Relaxed structures: NiAu3As8

One point defect at a time was put into NiAu3As8: As vacancy (next to 1 As, 2 Au and 1 Ni); Au vacancy. The perfect cell has 24 atoms. Its lattice was held, and the atoms relaxed.

A neutral As vacancy (next to 1 As, 2 Au and 1 Ni) in NiAu3As8 (R-3), 24-atom cell, relaxed in r2SCAN:
23
Lattice="0 -4.9982 -7.0586 4.3286 -2.4991 7.0586 -4.3286 -2.4991 7.0586" pbc="T T T"
As 0.019 -4.989 -2.967
As 0.044 -4.999 -0.568
Ni 0.046 -0.112 0.071
As 2.31 -7.343 1.239
As -3.227 -5.793 1.248
As 0.902 -1.831 1.307
As -1.131 -6.704 2.236
As 2.079 -5.114 2.224
As -0.929 -3.153 2.224
Au -2.148 -8.724 3.528
Au 2.164 -8.701 3.526
Au -4.303 -4.99 3.52
Ni 0.036 -4.966 3.512
As -2.014 -4.898 4.828
As 1.17 -3.237 4.829
As 0.661 -6.917 4.864
As 3.219 -4.208 5.752
As -2.293 -2.626 5.78
Au 2.162 -6.252 7.017
Au -2.158 -6.236 7.054
Au -0.001 -2.507 7.056
As -0.008 -5.015 7.631
As 0.005 -4.962 10.074

A neutral As vacancy (next to 1 As, 2 Au and 1 Ni) in NiAu3As8 (R-3), 24-atom cell, relaxed in PBEsol:
23
Lattice="0 -4.9646 -6.9912 4.2995 -2.4823 6.9912 -4.2995 -2.4823 6.9912" pbc="T T T"
As 0.02 -4.956 -2.954
As 0.041 -4.964 -0.541
Ni 0.043 -0.098 0.057
As 2.299 -7.312 1.222
As -3.225 -5.748 1.22
As 0.929 -1.805 1.285
As -1.11 -6.653 2.223
As 2.056 -5.069 2.214
As -0.924 -3.142 2.211
Au -2.123 -8.659 3.506
Au 2.153 -8.642 3.493
Au -4.273 -4.957 3.485
Ni 0.031 -4.931 3.477
As 0.61 -6.886 4.829
As -1.993 -4.878 4.768
As 1.144 -3.219 4.769
As 3.211 -4.184 5.707
As -2.282 -2.59 5.726
Au -2.133 -6.203 6.981
Au 2.148 -6.211 6.952
Au -0.002 -2.492 6.988
As -0.004 -4.982 7.546
As 0.01 -4.929 10.003

A neutral Au vacancy in NiAu3As8 (R-3), 24-atom cell, relaxed in r2SCAN:
23
Lattice="0 -4.9982 -7.0586 4.3286 -2.4991 7.0586 -4.3286 -2.4991 7.0586" pbc="T T T"
As 0.586 -4.169 -3.162
As -0.018 -4.954 -0.744
Au -2.164 -3.749 0
Au 2.164 -3.749 0
Ni 0 0 0
As -3.23 -5.832 1.345
As 0.884 -1.815 1.316
As 2.391 -7.311 1.427
As -1.087 -6.733 2.178
As 1.996 -4.942 2.224
As -0.982 -3.134 2.249
Ni 0 -4.998 3.529
Au -2.164 -1.25 3.529
Au 2.164 -1.25 3.529
As 0.982 -6.863 4.81
As -1.996 -5.054 4.835
As 1.087 -3.263 4.881
As -2.391 -2.686 5.632
As -0.884 -8.181 5.743
As 3.23 -4.164 5.713
Au 0 -2.499 7.059
As 0.018 -5.042 7.803
As -0.586 -5.827 10.221

A neutral Au vacancy in NiAu3As8 (R-3), 24-atom cell, relaxed in PBEsol:
23
Lattice="0 -4.9646 -6.9912 4.2995 -2.4823 6.9912 -4.2995 -2.4823 6.9912" pbc="T T T"
As 0.514 -4.159 -3.155
As -0.019 -4.934 -0.731
Au -2.15 -3.723 0
Au 2.15 -3.723 0
Ni 0 0 0
As -3.253 -5.756 1.323
As 0.899 -1.797 1.293
As 2.368 -7.28 1.394
As -1.091 -6.676 2.173
As 2.002 -4.907 2.226
As -0.972 -3.129 2.24
Ni 0 -4.965 3.496
Au -2.15 -1.241 3.496
Au 2.15 -1.241 3.496
As 0.972 -6.8 4.751
As -2.002 -5.022 4.765
As 1.091 -3.254 4.818
As -2.368 -2.65 5.597
As -0.899 -8.132 5.698
As 3.253 -4.173 5.668
Au 0 -2.482 6.991
As 0.019 -4.995 7.722
As -0.514 -5.77 10.146
